Relaxed point defects in V2O5 (Pmmn)

Each is one defect in a periodic cell, named by the atoms that it adds and removes. Nearby atoms may have rearranged, and its site needn't be the most stable one. Unless it was free, the lattice is the bulk crystal's, which may come from another functional.

One O vacancy (O79V32, net moment 2 μB), relaxed in r2SCAN:
111
Lattice="0 7.0814 -8.7479 0 -7.0814 -8.7479 -11.52 0 -17.4959" pbc="T T T"
O -10.712 -0.882 -30.577
V -10.318 0.885 -30.119
O -10.236 0.885 -28.391
O -10.315 -2.656 -28.305
V -10.346 -2.66 -26.73
V -6.885 0.885 -26.748
V -10.346 4.43 -26.73
V -10.318 0.885 -26.623
O -10.726 -4.447 -26.28
O -8.635 -2.668 -26.264
O -10.725 -0.896 -26.25
O -6.558 -0.891 -26.267
O -8.647 0.885 -26.271
O -10.725 2.666 -26.25
O -10.328 0.885 -24.019
O -6.926 0.885 -23.965
O -10.321 -2.722 -23.941
O -6.959 -2.645 -23.947
O -10.321 4.492 -23.941
V -10.345 -2.674 -22.368
V -6.93 -2.653 -22.373
V -10.351 0.885 -22.434
V -6.922 0.885 -22.39
V -10.345 4.445 -22.368
V -6.93 4.424 -22.373
O -8.695 -6.196 -21.978
O -10.729 -0.88 -21.953
O -8.648 0.885 -21.96
O -10.729 2.651 -21.953
O -6.579 -4.4 -21.897
O -8.646 -2.631 -21.899
O -6.547 -0.873 -21.895
O -4.962 0.885 -21.855
O -6.547 2.644 -21.895
O -8.646 4.402 -21.899
O -10.712 -4.429 -21.829
V -4.591 -0.881 -21.377
O -4.558 -0.88 -19.804
O -4.558 2.65 -19.804
O -6.983 -6.196 -19.57
O -10.315 -2.655 -19.557
O -6.962 -2.64 -19.56
O -10.287 0.885 -19.636
O -6.962 4.41 -19.56
O -6.981 0.885 -19.522
V -10.355 0.885 -18.064
V -6.93 -2.649 -17.987
V -6.93 4.42 -17.987
V -6.95 0.885 -17.95
O -6.558 -4.42 -17.519
O -4.956 -2.652 -17.482
O -8.635 -2.643 -17.516
O -10.726 -0.864 -17.532
O -6.546 -0.882 -17.5
O -2.872 -0.88 -17.453
O -8.675 0.885 -17.497
O -4.962 0.885 -17.464
O -0.788 0.885 -17.526
O -6.546 2.652 -17.5
O -2.872 2.65 -17.453
O -4.956 4.422 -17.482
V -4.59 -4.416 -17.023
V -4.589 -0.881 -16.994
V -1.161 -0.867 -16.998
V -4.589 2.651 -16.994
O -4.558 -4.43 -15.452
O -4.558 6.2 -15.452
O -4.57 -0.892 -15.421
O -1.154 -0.811 -15.424
O -1.154 2.581 -15.424
O -4.57 2.663 -15.421
O -6.959 -2.666 -15.199
O -6.964 0.885 -15.247
V -6.947 0.885 -13.671
O -2.883 -4.432 -13.114
O -4.964 -2.661 -13.109
O -0.8 -2.656 -13.146
O -6.579 -0.911 -13.149
O -2.896 -0.852 -13.115
O -5.009 0.885 -13.125
O -2.896 2.622 -13.115
O -4.964 4.432 -13.109
O -0.8 4.427 -13.146
O -2.883 6.202 -13.114
O -0.751 0.885 -12.96
V -1.168 -4.431 -12.671
V -4.591 -4.43 -12.629
V -4.623 -0.884 -12.649
V -1.202 -0.916 -12.631
V -4.623 2.654 -12.649
V -1.202 2.687 -12.631
O -1.176 -4.426 -11.097
O -1.228 -0.974 -11.056
O -4.59 -0.877 -11.077
O -4.59 2.647 -11.077
O -1.228 2.744 -11.056
O -1.176 6.197 -11.097
O -4.966 0.885 -8.763
O -0.789 -2.67 -8.702
O -2.876 -0.871 -8.747
O -0.763 0.885 -8.717
O -2.876 2.642 -8.747
O -0.789 4.44 -8.702
V -1.161 -4.444 -8.25
V -4.59 -0.895 -8.275
V -1.175 -0.898 -8.261
V -1.175 2.668 -8.261
O -1.214 -0.887 -6.689
O -1.214 2.657 -6.689
O -0.787 0.885 -4.4
V -1.168 -0.88 -3.923
